Relaxed crystal structures

Nb2WO8 (Pmn21), relaxed in r2SCAN:
{"group": "Pmn2_1", "cell": {"a": 20.382, "b": 3.948, "c": 3.831}, "sites": [["Nb", "4b", 0.1841, 0.0628, 0], ["W", "2a", 0, 0.0814, 0.073], ["O", "2a", 0, 0.0299, 0.5342], ["O", "2a", 0, 0.5244, 0.0442], ["O", "4b", 0.0914, 0.0131, 0.011], ["O", "4b", 0.1853, 0.5142, 0.9983], ["O", "4b", 0.2091, 0.005, 0.5]]}

TaNb2O7F (Pmmn), relaxed in r2SCAN:
{"group": "Pmmn", "origin": 1, "cell": {"a": 20.508, "b": 3.821, "c": 4.036}, "sites": [["Ta", "2a", 0, 0, -0.0407], ["Nb", "4f", 0.185, 0, 0.077], ["F", "2a", 0, 0, 0.46], ["O", "2b", 0, 0.5, -0.0891], ["O", "4f", 0.0933, 0, 0.0115], ["O", "4f", 0.1852, 0, 0.5153], ["O", "4f", 0.2904, 0, -0.0091]]}

Nb9O21(AsO4) (I-4), relaxed in r2SCAN:
{"group": "I-4", "cell": {"a": 15.753, "c": 3.819}, "sites": [["As", "2c", 0, 0.5, 0.25], ["Nb", "2a", 0, 0, 0], ["Nb", "8g", 0.2182, 0.107, 0.0028], ["Nb", "8g", 0.1152, 0.3261, -0.0065], ["O", "2b", 0, 0, 0.5], ["O", "8g", 0.1164, 0.0512, 0.0002], ["O", "8g", 0.1755, 0.2177, 0.0122], ["O", "8g", 0.0113, 0.2806, -0.0067], ["O", "8g", 0.0738, 0.448, 0.0138], ["O", "8g", 0.3533, 0.1578, 0.0048], ["O", "8g", 0.2487, 0.3875, 0.0047]]}

KLaNb4O12 (Pmn21), relaxed in r2SCAN:
{"group": "Pmn2_1", "cell": {"a": 7.625, "b": 11.13, "c": 5.649}, "sites": [["La", "2a", 0, 0.7894, 0.5482], ["K", "2a", 0, 0.2899, 0.9732], ["Nb", "4b", 0.2557, 0.8952, 0.0345], ["Nb", "4b", 0.2449, 0.6082, 0.9799], ["O", "4b", 0.2015, 0.7282, 0.2196], ["O", "4b", 0.2722, 0.7808, 0.7861], ["O", "4b", 0.1956, 0.9582, 0.3689], ["O", "4b", 0.2905, 0.5296, 0.6549], ["O", "2a", 0, 0.9052, 0.9573], ["O", "2a", 0, 0.3863, 0.5127], ["O", "2a", 0, 0.1172, 0.6303], ["O", "2a", 0, 0.6249, 0.852]]}

KLaNb4O12 (Pmc21), relaxed in r2SCAN:
{"group": "Pmc2_1", "cell": {"a": 7.643, "b": 5.639, "c": 11.09}, "sites": [["La", "2a", 0, 0.2975, 0.0392], ["K", "2b", 0.5, 0.2207, 0.9653], ["Nb", "4c", 0.2566, 0.7811, 0.1486], ["Nb", "4c", 0.2455, 0.7259, 0.8606], ["O", "4c", 0.2023, 0.9721, 0.9738], ["O", "4c", 0.2721, 0.5371, 0.0277], ["O", "4c", 0.1955, 0.115, 0.2124], ["O", "4c", 0.2904, 0.3947, 0.787], ["O", "2a", 0, 0.7149, 0.149], ["O", "2b", 0.5, 0.7689, 0.858], ["O", "2b", 0.5, 0.8793, 0.1335], ["O", "2a", 0, 0.6014, 0.8745]]}
